Relaxed structures: P-6m2 MoP(10-10) on Cmcm Fe3Al2Si4(021)

8 cells of MoP(10-10) on 2 of Fe3Al2Si4(021), with [2-423] along [100]; the film is strained by +2.6% and +0.1% in the plane and −0.8% along its normal. The learned potential PET-MAD placed the film on the substrate, for up to three pairs of terminations. DFT then relaxed up to 6 Å on each side of the interface, with the rest of the substrate held and the rest of the film rigid, and the same atoms of each slab alone.

The interface (24 Al, 36 Fe, 40 Mo, 40 P and 48 Si atoms), relaxed in r2SCAN+rVV10:
188
Lattice="-7.2413 0 0 1.8103 -11.6556 0 0 0 40.96" pbc="T T F"
Fe -5.434 -5.981 6.596
Fe -1.813 -5.981 6.596
Si -3.624 -7.438 6.766
Si -0.003 -7.438 6.766
Si -3.621 -4.669 7.018
Si 0 -4.669 7.018
Fe -5.433 -0.028 7.066
Fe -1.812 -0.028 7.066
Al -5.432 -2.659 7.18
Al -1.811 -2.659 7.18
Si -5.429 -10.183 7.327
Si -1.808 -10.183 7.327
Si -3.621 -1.066 7.995
Si 0 -1.066 7.995
Fe -3.62 -9.275 8.394
Fe 0 -9.275 8.394
Al -5.431 -7.583 8.508
Al -1.811 -7.583 8.508
Al -5.431 -4.984 8.763
Al -1.81 -4.984 8.763
Fe -3.621 -3.258 8.909
Fe 0 -3.258 8.909
Si -3.621 -11.542 9.285
Si 0 -11.542 9.285
Si -5.43 -2.519 10.045
Si -1.809 -2.519 10.045
Al -5.43 -9.93 10.095
Al -1.81 -9.93 10.095
Si -3.62 -8.045 10.358
Si 0 -8.045 10.358
Fe -3.621 -0.898 10.358
Fe -0.001 -0.898 10.358
Si -3.619 -5.05 10.482
Si 0.002 -5.05 10.482
Fe -5.43 -6.42 10.874
Fe -1.809 -6.42 10.874
Fe -3.621 -3.012 11.624
Fe 0 -3.012 11.624
Si -5.431 -4.393 12.024
Si -1.81 -4.393 12.024
Fe -5.431 -8.529 12.135
Fe -1.81 -8.529 12.135
Si -5.431 -1.302 12.056
Si -1.81 -1.302 12.056
Al -5.431 -11.114 12.4
Al -1.81 -11.114 12.4
Si -3.621 -6.896 12.441
Si 0 -6.896 12.441
Si -3.621 -9.521 13.176
Si 0 -9.521 13.176
Fe -5.431 -6.195 13.595
Fe -1.81 -6.195 13.595
Al -3.621 -4.438 13.796
Al 0 -4.438 13.796
Al -3.621 -1.847 13.851
Al 0 -1.847 13.851
Fe -5.431 -0.09 14.052
Fe -1.81 -0.09 14.052
Si -5.431 -8.419 14.47
Si -1.81 -8.419 14.47
Si -5.431 -11.044 15.206
Si -1.81 -11.044 15.206
Al -3.621 -6.826 15.247
Al 0 -6.826 15.247
Fe -3.621 -9.411 15.511
Fe 0 -9.411 15.511
Si -5.431 -4.982 15.591
Si -1.81 -4.982 15.591
Si -5.431 -1.892 15.623
Si -1.81 -1.892 15.623
Fe 0 -3.27 16.027
Fe -3.623 -3.27 16.057
Fe -3.626 -11.546 16.792
Fe 0.002 -11.536 16.788
Si 0.002 -1.245 17.144
Si -5.433 -9.776 17.193
Si -3.615 -1.229 17.196
Si -1.831 -9.885 17.274
Fe -0.016 -5.388 17.303
Fe -3.629 -5.376 17.376
Al -3.614 -7.967 17.549
Al -0.031 -7.989 17.537
Si -5.426 -3.755 17.613
Si -1.825 -3.778 17.601
Si -5.459 -6.381 18.352
Si -1.819 -6.417 18.363
Fe -0.029 -3.072 18.766
Fe -3.592 -3.025 18.854
Al -5.479 -1.301 18.915
Al -1.729 -1.245 18.911
Al -3.728 -10.363 19.047
Al 0.063 -10.295 19.064
Fe -1.894 -8.657 19.24
Fe -5.375 -8.529 19.176
Si -0.038 -5.244 19.588
Si -3.641 -5.345 19.696
Si -0.001 -7.88 20.221
Al -5.427 -3.617 20.358
Al -1.867 -3.756 20.501
Si -3.668 -7.783 20.618
Si -3.542 -1.4 20.566
Si -1.892 -10.495 20.718
Fe -1.74 -6.349 20.722
Si -0.044 -1.708 20.689
Fe -5.596 -6.22 20.792
Si -5.397 -10.086 20.913
Fe -5.517 -0.27 21.114
Fe -1.679 -0.047 21.089
P 0.437 -7.385 22.545
P -5.447 -4.537 22.531
P -3.921 -8.791 22.649
P -2.582 -5.838 22.638
P -1.232 -2.994 22.629
P -4.144 -1.5 22.709
P -7.144 -0.092 22.67
P -0.967 -10.336 22.75
Mo -0.392 -5.211 23.526
Mo -6.293 -2.288 23.527
Mo -3.161 -11.009 23.647
Mo 1.199 -9.541 23.581
Mo -1.731 -8.047 23.558
Mo -4.721 -6.64 23.587
Mo -3.375 -3.702 23.61
Mo -1.991 -0.801 23.693
P -2.428 -9.513 25.429
P -5.379 -8.09 25.432
P -1.075 -6.637 25.401
P -4.025 -5.166 25.432
P 0.272 -3.744 25.379
P -5.625 -0.823 25.421
P 0.5 -11.013 25.485
P -2.686 -2.294 25.495
Mo -4.577 -10.282 26.342
Mo -0.293 -8.814 26.343
Mo -3.228 -7.358 26.34
Mo -6.18 -5.905 26.332
Mo -1.858 -4.466 26.339
Mo -4.849 -2.993 26.346
Mo -0.514 -1.549 26.345
Mo -3.48 -0.07 26.346
P -0.973 -10.28 28.193
P -3.915 -8.823 28.193
P 0.384 -7.366 28.193
P -2.558 -5.909 28.193
P -5.499 -4.452 28.193
P -1.2 -2.995 28.193
P -4.142 -1.538 28.193
P -7.083 -0.081 28.193
Mo -3.123 -11.007 29.11
Mo 1.176 -9.55 29.11
Mo -1.766 -8.093 29.11
Mo -4.708 -6.636 29.11
Mo -0.408 -5.179 29.11
Mo -3.35 -3.722 29.11
Mo -6.292 -2.265 29.11
Mo -1.992 -0.808 29.11
P 0.499 -11.007 30.971
P -2.443 -9.55 30.971
P -5.385 -8.093 30.971
P -1.085 -6.636 30.971
P -4.027 -5.179 30.971
P 0.273 -3.723 30.971
P -2.669 -2.266 30.971
P -5.611 -0.809 30.971
Mo -4.591 -10.278 31.877
Mo -0.292 -8.822 31.877
Mo -3.234 -7.364 31.877
Mo -6.176 -5.908 31.877
Mo -1.876 -4.451 31.877
Mo -4.818 -2.994 31.877
Mo -0.518 -1.537 31.877
Mo -3.46 -0.08 31.877
P -0.969 -10.278 33.781
P -3.911 -8.821 33.781
P 0.389 -7.364 33.781
P -2.553 -5.907 33.781
P -5.495 -4.45 33.781
P -1.195 -2.993 33.781
P -4.137 -1.536 33.781
P -7.079 -0.079 33.781
Mo -3.118 -11.006 34.445
Mo 1.182 -9.549 34.445
Mo -1.76 -8.092 34.445
Mo -4.702 -6.635 34.445
Mo -0.402 -5.178 34.445
Mo -3.344 -3.721 34.445
Mo -6.286 -2.264 34.445
Mo -1.986 -0.807 34.445

The slab of Cmcm Fe3Al2Si4(021) alone (24 Al, 36 Fe and 48 Si atoms), relaxed in r2SCAN+rVV10:
108
Lattice="-7.2413 0 0 1.8103 -11.6556 0 0 0 28" pbc="T T F"
Fe -5.434 -5.981 6.791
Fe -1.813 -5.981 6.791
Si -3.624 -7.438 6.961
Si -0.003 -7.438 6.961
Si -3.621 -4.669 7.213
Si 0 -4.669 7.213
Fe -5.433 -0.028 7.261
Fe -1.812 -0.028 7.261
Al -5.432 -2.659 7.375
Al -1.811 -2.659 7.375
Si -5.429 -10.183 7.522
Si -1.808 -10.183 7.522
Si -3.621 -1.066 8.19
Si 0 -1.066 8.19
Fe -3.62 -9.275 8.589
Fe 0 -9.275 8.589
Al -5.431 -7.583 8.703
Al -1.811 -7.583 8.703
Al -5.431 -4.984 8.957
Al -1.81 -4.984 8.957
Fe -3.621 -3.258 9.104
Fe 0 -3.258 9.104
Si -3.621 -11.542 9.48
Si 0 -11.542 9.48
Si -5.43 -2.519 10.24
Si -1.809 -2.519 10.24
Al -5.43 -9.93 10.29
Al -1.81 -9.93 10.29
Si -3.62 -8.045 10.553
Si 0 -8.045 10.553
Fe -3.621 -0.898 10.553
Fe -0.001 -0.898 10.553
Si -3.619 -5.05 10.677
Si 0.002 -5.05 10.677
Fe -5.43 -6.42 11.069
Fe -1.809 -6.42 11.069
Fe -3.621 -3.012 11.819
Fe 0 -3.012 11.819
Si -5.431 -4.393 12.219
Si -1.81 -4.393 12.219
Fe -5.431 -8.529 12.33
Fe -1.81 -8.529 12.33
Si -5.431 -1.302 12.25
Si -1.81 -1.302 12.25
Al -5.431 -11.114 12.595
Al -1.81 -11.114 12.595
Si -3.621 -6.896 12.636
Si 0 -6.896 12.636
Si -3.621 -9.521 13.371
Si 0 -9.521 13.371
Fe -5.431 -6.195 13.79
Fe -1.81 -6.195 13.79
Al -3.621 -4.438 13.991
Al 0 -4.438 13.991
Al -3.621 -1.847 14.046
Al 0 -1.847 14.046
Fe -5.431 -0.09 14.246
Fe -1.81 -0.09 14.246
Si -5.431 -8.419 14.665
Si -1.81 -8.419 14.665
Si -5.431 -11.044 15.401
Si -1.81 -11.044 15.401
Al -3.621 -6.826 15.442
Al 0 -6.826 15.442
Fe -3.621 -9.411 15.706
Fe 0 -9.411 15.706
Si -5.431 -4.982 15.786
Si -1.81 -4.982 15.786
Si -5.431 -1.892 15.818
Si -1.81 -1.892 15.818
Fe -3.62 -3.263 16.206
Fe 0 -3.263 16.206
Fe -3.621 -11.534 16.984
Fe 0 -11.534 16.983
Si -3.621 -1.24 17.354
Si 0 -1.24 17.353
Si -5.431 -9.886 17.483
Si -1.81 -9.881 17.481
Fe -3.62 -5.4 17.518
Fe 0 -5.4 17.518
Al -3.622 -8.005 17.759
Al 0.001 -8.006 17.759
Si -5.431 -3.771 17.792
Si -1.81 -3.772 17.793
Si -5.431 -6.394 18.568
Si -1.81 -6.394 18.569
Fe -3.621 -3.04 18.912
Fe 0 -3.04 18.911
Al -5.43 -1.324 19.077
Al -1.811 -1.324 19.077
Al -3.619 -10.379 19.352
Al -0.002 -10.379 19.352
Fe -5.431 -8.667 19.499
Fe -1.811 -8.666 19.497
Si -3.621 -5.207 19.872
Si 0 -5.209 19.873
Si -3.621 -7.744 20.475
Si 0 -7.742 20.475
Al -5.432 -3.605 20.677
Al -1.809 -3.605 20.678
Fe -5.43 -6.225 20.785
Fe -1.811 -6.226 20.786
Si -3.621 -1.628 20.808
Si 0 -1.633 20.807
Si -5.431 -10.603 21.09
Si -1.811 -10.609 21.09
Fe -5.433 -0.367 21.271
Fe -1.808 -0.367 21.271

The strained slab of P-6m2 MoP(10-10) alone (40 Mo and 40 P atoms), relaxed in r2SCAN+rVV10:
80
Lattice="-7.2413 0 0 1.8103 -11.6556 0 0 0 25.6" pbc="T T F"
P -1.001 -10.309 6.908
P -3.944 -8.851 6.912
P 0.356 -7.396 6.908
P -2.585 -5.938 6.91
P -5.527 -4.481 6.908
P -1.228 -3.023 6.912
P -4.17 -1.568 6.908
P -7.111 -0.11 6.91
Mo -3.151 -11.042 7.916
Mo 1.149 -9.578 7.916
Mo -1.794 -8.127 7.916
Mo -4.735 -6.662 7.916
Mo -0.436 -5.215 7.916
Mo -3.377 -3.75 7.916
Mo -6.32 -2.299 7.916
Mo -2.019 -0.835 7.916
P 0.47 -11.037 9.727
P -2.472 -9.582 9.726
P -5.414 -8.123 9.726
P -1.114 -6.668 9.727
P -4.056 -5.209 9.727
P 0.244 -3.754 9.726
P -2.699 -2.295 9.726
P -5.64 -0.84 9.727
Mo -4.622 -10.309 10.633
Mo -0.322 -8.852 10.633
Mo -3.264 -7.395 10.633
Mo -6.206 -5.938 10.633
Mo -1.906 -4.482 10.633
Mo -4.848 -3.025 10.633
Mo -0.549 -1.567 10.633
Mo -3.49 -0.111 10.633
P -1.001 -10.309 12.485
P -3.943 -8.852 12.485
P 0.356 -7.396 12.485
P -2.585 -5.939 12.485
P -5.527 -4.482 12.485
P -1.228 -3.025 12.485
P -4.169 -1.568 12.485
P -7.111 -0.111 12.485
Mo -3.151 -11.037 13.402
Mo 1.148 -9.58 13.402
Mo -1.794 -8.123 13.402
Mo -4.735 -6.666 13.402
Mo -0.436 -5.209 13.402
Mo -3.378 -3.752 13.402
Mo -6.319 -2.295 13.402
Mo -2.02 -0.838 13.402
P 0.471 -11.037 15.263
P -2.471 -9.58 15.263
P -5.412 -8.123 15.263
P -1.113 -6.666 15.263
P -4.055 -5.209 15.263
P 0.245 -3.752 15.263
P -2.697 -2.295 15.263
P -5.639 -0.838 15.263
Mo -4.619 -10.308 16.169
Mo -0.32 -8.851 16.169
Mo -3.261 -7.394 16.169
Mo -6.203 -5.937 16.169
Mo -1.904 -4.48 16.169
Mo -4.846 -3.023 16.169
Mo -0.546 -1.567 16.169
Mo -3.488 -0.11 16.169
P -0.996 -10.307 18.074
P -3.938 -8.851 18.074
P 0.361 -7.394 18.074
P -2.58 -5.937 18.074
P -5.522 -4.48 18.074
P -1.223 -3.023 18.074
P -4.165 -1.566 18.074
P -7.106 -0.109 18.074
Mo -3.146 -11.035 18.737
Mo 1.154 -9.579 18.737
Mo -1.788 -8.121 18.737
Mo -4.73 -6.665 18.737
Mo -0.43 -5.208 18.737
Mo -3.372 -3.751 18.737
Mo -6.314 -2.294 18.737
Mo -2.014 -0.837 18.737

The interface (24 Al, 36 Fe, 40 Mo, 40 P and 48 Si atoms), relaxed in r2SCAN+rVV10:
188
Lattice="-7.2413 0 0 1.8103 -11.6556 0 0 0 43.2" pbc="T T F"
Fe -3.623 -3.103 7.459
Fe -0.003 -3.103 7.459
Al -3.625 -5.678 7.705
Al -0.005 -5.678 7.705
Si -5.43 -1.61 7.689
Si -1.809 -1.61 7.689
Si -5.433 -4.14 8.362
Si -1.812 -4.14 8.362
Al -3.622 -10.74 8.652
Al -0.002 -10.74 8.652
Al -3.621 -8.146 8.85
Al 0 -8.146 8.85
Fe -3.62 -0.852 8.823
Fe 0 -0.852 8.823
Fe -5.431 -6.341 9.257
Fe -1.81 -6.341 9.257
Si -3.621 -3.004 9.702
Si -0.001 -3.004 9.702
Si -3.62 -5.695 10.422
Si 0.001 -5.695 10.422
Al -5.431 -1.338 10.443
Al -1.81 -1.338 10.443
Si -5.432 -11.076 10.579
Si -1.811 -11.076 10.579
Si -5.43 -8.173 10.69
Si -1.809 -8.173 10.69
Fe -5.432 -4.046 10.721
Fe -1.811 -4.046 10.721
Fe -3.621 -9.56 11.179
Fe -0.001 -9.56 11.179
Fe -5.432 -6.182 11.956
Fe -1.812 -6.182 11.956
Si -3.622 -7.556 12.329
Si -0.001 -7.556 12.329
Si -3.622 -4.403 12.37
Si -0.001 -4.403 12.37
Fe -3.622 -11.645 12.476
Fe -0.001 -11.645 12.476
Si -5.431 -10.039 12.741
Si -1.81 -10.039 12.741
Al -5.432 -2.574 12.705
Al -1.812 -2.574 12.705
Si -3.621 -1.007 13.477
Si 0 -1.007 13.477
Fe -3.621 -9.337 13.896
Fe 0 -9.337 13.896
Al -5.431 -7.58 14.097
Al -1.81 -7.58 14.097
Al -5.431 -4.989 14.152
Al -1.81 -4.989 14.152
Fe -3.621 -3.232 14.352
Fe 0 -3.232 14.352
Si -3.621 -11.562 14.771
Si 0 -11.562 14.771
Al -5.431 -9.969 15.548
Al -1.81 -9.969 15.548
Si -5.431 -2.531 15.507
Si -1.81 -2.531 15.507
Fe -3.621 -0.898 15.812
Fe 0 -0.898 15.812
Si -3.621 -8.124 15.892
Si 0 -8.124 15.892
Si -3.621 -5.034 15.923
Si 0 -5.034 15.923
Fe -5.431 -6.415 16.324
Fe -1.81 -6.415 16.324
Fe -3.611 -3.032 17.093
Fe -0.01 -3.029 17.1
Si -5.434 -4.377 17.506
Si -1.81 -4.404 17.487
Si -5.439 -1.328 17.513
Si -1.797 -1.296 17.509
Fe -5.46 -8.516 17.581
Fe -1.774 -8.532 17.628
Al -5.425 -11.116 17.849
Al -1.811 -11.128 17.854
Si -3.62 -6.886 17.928
Si 0.002 -6.889 17.899
Si -3.623 -9.499 18.565
Si 0.007 -9.547 18.688
Fe -5.466 -6.162 19.129
Fe -1.778 -6.206 19.113
Al -3.583 -4.497 19.278
Al -0.049 -4.455 19.296
Al -3.569 -1.894 19.285
Al -0.054 -1.859 19.328
Fe -5.452 -0.099 19.424
Fe -1.739 -0.108 19.591
Si -5.439 -8.36 19.852
Si -1.789 -8.403 19.947
Si -1.78 -11.15 20.544
Si -5.401 -10.954 20.808
Fe -3.655 -9.394 20.832
Al -3.618 -6.795 20.795
Al -0.016 -6.84 20.941
Fe 0.077 -9.4 21.037
Si -5.487 -4.705 21.019
Si -5.444 -1.985 20.985
Si -1.74 -4.793 21.188
Si -1.869 -2.007 21.224
Fe -3.641 -3.501 21.485
Fe 0.024 -3.207 21.572
Fe -3.475 -11.563 21.979
Si -1.907 -9.546 22.29
Si -5.149 -8.817 22.424
Fe -0.27 -11.565 22.46
Si 0.022 -1.029 22.526
Si -3.905 -1.567 22.652
P -0.972 -5.751 23.846
P -3.853 -4.075 23.773
P 0.605 -9.971 23.941
P -5.198 -7.059 23.916
P 0.402 -2.895 23.897
P -3.634 -11.446 24.1
P -2.283 -8.488 24.187
P -2.48 -1.245 24.334
Mo -4.502 -9.258 25.045
Mo -3.095 -6.322 24.997
Mo -5.999 -4.949 24.969
Mo -1.714 -3.501 25.01
Mo -0.328 -0.57 25.04
Mo -1.48 -10.724 25.106
Mo -0.103 -7.819 25.057
Mo -4.658 -1.997 25.088
P 0.545 -6.345 26.848
P -2.408 -4.897 26.841
P -5.364 -3.499 26.841
P -5.132 -10.733 26.872
P -0.814 -9.264 26.898
P -3.761 -7.789 26.853
P -1.047 -2.037 26.866
P -4.001 -0.525 26.924
Mo -0.03 -11.462 27.791
Mo -2.982 -9.993 27.777
Mo -5.908 -8.543 27.778
Mo -1.618 -7.08 27.772
Mo -4.556 -5.632 27.767
Mo -0.258 -4.187 27.782
Mo -3.201 -2.726 27.775
Mo -6.157 -1.266 27.774
P -3.651 -11.462 29.63
P 0.649 -10.005 29.63
P -2.293 -8.548 29.63
P -5.235 -7.091 29.63
P -0.935 -5.634 29.63
P -3.877 -4.177 29.63
P 0.422 -2.72 29.63
P -2.519 -1.263 29.63
Mo -1.501 -10.732 30.547
Mo -4.443 -9.275 30.547
Mo -0.144 -7.819 30.547
Mo -3.085 -6.362 30.547
Mo -6.027 -4.905 30.547
Mo -1.728 -3.448 30.547
Mo -4.67 -1.991 30.547
Mo -0.37 -0.534 30.547
P -5.12 -10.733 32.408
P -0.821 -9.276 32.408
P -3.762 -7.819 32.408
P 0.537 -6.362 32.408
P -2.405 -4.905 32.408
P -5.346 -3.448 32.408
P -1.047 -1.991 32.408
P -3.989 -0.534 32.408
Mo -0.027 -11.461 33.314
Mo -2.969 -10.004 33.314
Mo -5.911 -8.547 33.314
Mo -1.611 -7.09 33.314
Mo -4.553 -5.633 33.314
Mo -0.254 -4.176 33.314
Mo -3.196 -2.719 33.314
Mo -6.137 -1.262 33.314
P -3.646 -11.46 35.218
P 0.654 -10.003 35.218
P -2.288 -8.546 35.218
P -5.23 -7.089 35.218
P -0.931 -5.632 35.218
P -3.872 -4.175 35.218
P -6.814 -2.718 35.218
P -2.515 -1.261 35.218
Mo -1.496 -10.731 35.881
Mo -4.438 -9.274 35.881
Mo -0.138 -7.817 35.881
Mo -3.08 -6.36 35.881
Mo -6.021 -4.903 35.881
Mo -1.722 -3.446 35.881
Mo -4.664 -1.989 35.881
Mo -0.364 -0.532 35.881

The slab of Cmcm Fe3Al2Si4(021) alone (24 Al, 36 Fe and 48 Si atoms), relaxed in r2SCAN+rVV10:
108
Lattice="-7.2413 0 0 1.8103 -11.6556 0 0 0 28.8" pbc="T T F"
Fe -3.623 -3.103 6.689
Fe -0.003 -3.103 6.689
Al -3.625 -5.678 6.934
Al -0.005 -5.678 6.934
Si -5.43 -1.61 6.919
Si -1.809 -1.61 6.919
Si -5.433 -4.14 7.591
Si -1.812 -4.14 7.591
Al -3.622 -10.74 7.881
Al -0.002 -10.74 7.881
Al -3.621 -8.146 8.079
Al 0 -8.146 8.079
Fe -3.62 -0.852 8.052
Fe 0 -0.852 8.052
Fe -5.431 -6.341 8.487
Fe -1.81 -6.341 8.487
Si -3.621 -3.004 8.932
Si -0.001 -3.004 8.932
Si -3.62 -5.695 9.652
Si 0.001 -5.695 9.652
Al -5.431 -1.338 9.673
Al -1.81 -1.338 9.673
Si -5.432 -11.076 9.809
Si -1.811 -11.076 9.809
Si -5.43 -8.173 9.92
Si -1.809 -8.173 9.92
Fe -5.432 -4.046 9.95
Fe -1.811 -4.046 9.95
Fe -3.621 -9.56 10.409
Fe -0.001 -9.56 10.409
Fe -5.432 -6.182 11.186
Fe -1.812 -6.182 11.186
Si -3.622 -7.556 11.559
Si -0.001 -7.556 11.559
Si -3.622 -4.403 11.599
Si -0.001 -4.403 11.599
Fe -3.622 -11.645 11.705
Fe -0.001 -11.645 11.705
Al -5.432 -2.574 11.935
Al -1.812 -2.574 11.935
Si -5.431 -10.039 11.971
Si -1.81 -10.039 11.971
Si -3.621 -1.007 12.707
Si 0 -1.007 12.707
Fe -3.621 -9.337 13.126
Fe 0 -9.337 13.126
Al -5.431 -7.58 13.326
Al -1.81 -7.58 13.326
Al -5.431 -4.989 13.381
Al -1.81 -4.989 13.381
Fe -3.621 -3.232 13.582
Fe 0 -3.232 13.582
Si -3.621 -11.562 14.001
Si 0 -11.562 14.001
Si -5.431 -2.531 14.736
Si -1.81 -2.531 14.736
Al -5.431 -9.969 14.777
Al -1.81 -9.969 14.777
Fe -3.621 -0.898 15.042
Fe 0 -0.898 15.042
Si -3.621 -8.124 15.121
Si 0 -8.124 15.121
Si -3.621 -5.034 15.153
Si 0 -5.034 15.153
Fe -5.431 -6.415 15.553
Fe -1.81 -6.415 15.553
Fe -3.62 -3.024 16.314
Fe -0.004 -3.028 16.312
Si -5.432 -4.382 16.703
Si -1.81 -4.391 16.702
Fe -5.426 -8.519 16.847
Si -5.446 -1.319 16.768
Si -1.8 -1.307 16.762
Fe -1.815 -8.545 16.867
Al -5.429 -11.108 17.092
Al -1.812 -11.123 17.112
Si -3.627 -6.908 17.137
Si 0.008 -6.913 17.131
Si -3.633 -9.525 17.903
Si 0.013 -9.51 17.895
Fe -5.435 -6.163 18.297
Fe -1.805 -6.22 18.296
Al -3.622 -4.479 18.448
Al 0.002 -4.474 18.451
Al -3.625 -1.888 18.564
Al -0.006 -1.891 18.582
Fe -5.512 -0.12 18.775
Fe -1.734 -0.082 18.762
Si -5.424 -8.369 19.186
Si -1.812 -8.423 19.205
Si -1.819 -11.152 19.811
Al -3.644 -6.793 20.01
Al 0.022 -6.813 19.995
Si -5.434 -10.935 20.086
Fe -3.637 -9.386 20.178
Fe 0.024 -9.357 20.172
Si -1.809 -4.802 20.167
Si -5.43 -4.62 20.26
Si -5.429 -2.001 20.44
Si -1.823 -1.832 20.372
Fe -3.513 -3.357 20.616
Fe -0.113 -3.326 20.632
Fe -3.483 -11.588 21.461
Fe -0.167 -11.515 21.485
Si -1.804 -9.57 21.561
Si -3.62 -1.455 21.966
Si -0.014 -1.509 22.052
Si -5.43 -10.831 22.462

The interface (24 Al, 36 Fe, 40 Mo, 40 P and 48 Si atoms), relaxed in r2SCAN+rVV10:
188
Lattice="-7.2413 0 0 1.8103 -11.6556 0 0 0 43.2" pbc="T T F"
Si -5.434 -8.128 7.397
Si -1.813 -8.128 7.397
Si -5.433 -11.537 7.689
Si -1.813 -11.537 7.689
Fe -3.623 -9.536 7.934
Fe -0.002 -9.536 7.934
Fe -5.434 -6.072 8.665
Fe -1.813 -6.072 8.665
Si -3.623 -7.459 8.879
Si -0.003 -7.459 8.879
Si -3.621 -4.685 9.059
Si 0 -4.685 9.059
Fe -5.435 -0.023 9.132
Fe -1.814 -0.023 9.132
Al -5.432 -2.628 9.287
Al -1.811 -2.628 9.287
Si -5.432 -9.927 9.389
Si -1.811 -9.927 9.389
Si -3.622 -1.059 10.142
Si -0.001 -1.059 10.142
Fe -3.62 -9.339 10.577
Fe 0.001 -9.339 10.577
Al -5.432 -7.533 10.713
Al -1.811 -7.533 10.713
Al -5.431 -4.958 10.833
Al -1.81 -4.958 10.833
Fe -3.621 -3.253 10.98
Fe 0 -3.253 10.98
Si -3.621 -11.57 11.439
Si 0 -11.57 11.439
Al -5.431 -9.965 12.199
Al -1.81 -9.965 12.199
Si -5.43 -2.539 12.151
Si -1.81 -2.539 12.151
Si -3.62 -8.109 12.527
Si 0 -8.109 12.527
Fe -3.622 -0.907 12.471
Fe -0.001 -0.907 12.471
Si -3.62 -5.047 12.571
Si 0.001 -5.047 12.571
Fe -5.431 -6.415 12.958
Fe -1.81 -6.415 12.958
Fe -3.621 -3.012 13.731
Fe 0 -3.012 13.731
Si -5.431 -4.393 14.131
Si -1.81 -4.393 14.131
Fe -5.431 -8.529 14.243
Fe -1.81 -8.529 14.243
Si -5.431 -1.302 14.163
Si -1.81 -1.302 14.163
Al -5.431 -11.114 14.507
Al -1.81 -11.114 14.507
Si -3.621 -6.896 14.548
Si 0 -6.896 14.548
Si -3.621 -9.521 15.284
Si 0 -9.521 15.284
Fe -5.431 -6.195 15.702
Fe -1.81 -6.195 15.702
Al -3.621 -4.438 15.903
Al 0 -4.438 15.903
Al -3.621 -1.847 15.958
Al 0 -1.847 15.958
Fe -5.431 -0.09 16.159
Fe -1.81 -0.09 16.159
Si -5.431 -8.419 16.578
Si -1.81 -8.419 16.578
Al 0.003 -6.84 17.329
Si -5.429 -10.995 17.352
Si -1.811 -11.012 17.353
Al -3.622 -6.842 17.356
Fe -3.616 -9.417 17.619
Fe -0.003 -9.416 17.604
Si -5.426 -4.993 17.672
Si -1.813 -5.011 17.661
Si -5.431 -1.861 17.744
Si -1.81 -1.858 17.735
Fe -3.623 -3.249 18.095
Fe -0.001 -3.232 18.075
Fe -3.608 -11.525 18.976
Fe -0.007 -11.502 18.978
Fe -0.003 -5.392 19.294
Si -1.829 -9.868 19.45
Fe -3.602 -5.401 19.369
Si -3.601 -1.26 19.367
Si -0.017 -1.23 19.357
Si -5.394 -9.963 19.498
Al 0.029 -8.028 19.608
Si -1.814 -3.752 19.599
Si -5.43 -3.736 19.637
Al -3.629 -8.006 19.657
Si -5.425 -6.368 20.331
Si -1.788 -6.399 20.353
Fe -0.037 -3.065 20.719
Fe -3.597 -3.102 20.772
Al -5.427 -1.384 21.104
Al -1.821 -1.293 21.228
Al -0.045 -10.236 21.334
Fe -5.402 -8.595 21.316
Fe -1.812 -8.498 21.345
Al -3.521 -10.305 21.422
Si -0.004 -5.168 21.541
Si -3.555 -5.265 21.679
Si 0.087 -7.723 22.297
Al -5.396 -3.648 22.399
Al -1.748 -3.575 22.476
Si -3.73 -7.758 22.562
Fe -5.512 -6.173 22.61
Fe -1.656 -6.304 22.719
P -3.17 -11.047 23.844
P 1.238 -9.544 23.779
P -1.835 -8.321 23.77
P -1.974 -0.766 23.808
P -6.279 -2.121 24.047
P -0.52 -5.089 24.206
P -3.359 -3.645 24.282
P -4.689 -6.666 24.479
Mo -0.953 -10.28 24.935
Mo -3.883 -8.85 25.041
Mo 0.286 -7.318 24.979
Mo -7.11 -0.027 24.978
Mo -5.534 -4.412 25.089
Mo -1.204 -2.928 25.103
Mo -4.118 -1.461 25.053
Mo -2.553 -5.836 25.241
P -0.334 -8.819 26.803
P -3.471 -0.007 26.836
P -4.635 -10.272 26.881
P -3.265 -7.39 26.928
P -6.226 -5.88 26.902
P -4.836 -2.912 26.9
P -0.524 -1.425 26.886
P -1.903 -4.363 26.977
Mo 0.459 -10.947 27.795
Mo -2.458 -9.524 27.797
Mo -5.435 -8.058 27.785
Mo -1.114 -6.604 27.799
Mo -4.076 -5.127 27.814
Mo 0.26 -3.667 27.803
Mo -2.701 -2.189 27.806
Mo -5.617 -0.76 27.802
P -3.149 -10.96 29.652
P 1.151 -9.503 29.652
P -1.791 -8.046 29.652
P -4.733 -6.589 29.652
P -0.433 -5.132 29.652
P -3.375 -3.675 29.652
P -6.317 -2.218 29.652
P -2.018 -0.761 29.652
Mo -0.999 -10.23 30.569
Mo -3.941 -8.773 30.569
Mo 0.358 -7.316 30.569
Mo -2.583 -5.859 30.569
Mo -5.525 -4.402 30.569
Mo -1.226 -2.945 30.569
Mo -4.168 -1.489 30.569
Mo -7.109 -0.032 30.569
P -4.618 -10.23 32.43
P -0.319 -8.774 32.43
P -3.26 -7.317 32.43
P -6.202 -5.86 32.43
P -1.903 -4.403 32.43
P -4.845 -2.946 32.43
P -0.545 -1.489 32.43
P -3.487 -0.032 32.43
Mo 0.475 -10.959 33.336
Mo -2.467 -9.502 33.336
Mo -5.409 -8.045 33.336
Mo -1.11 -6.588 33.336
Mo -4.051 -5.131 33.336
Mo 0.248 -3.674 33.336
Mo -2.694 -2.217 33.336
Mo -5.635 -0.76 33.336
P -3.144 -10.958 35.24
P 1.156 -9.501 35.24
P -1.786 -8.044 35.24
P -4.728 -6.587 35.24
P -0.429 -5.13 35.24
P -3.37 -3.673 35.24
P -6.312 -2.216 35.24
P -2.013 -0.759 35.24
Mo -0.994 -10.229 35.903
Mo -3.935 -8.772 35.903
Mo 0.364 -7.315 35.903
Mo -2.578 -5.858 35.903
Mo -5.519 -4.401 35.903
Mo -1.22 -2.944 35.903
Mo -4.162 -1.487 35.903
Mo -7.104 -0.03 35.903
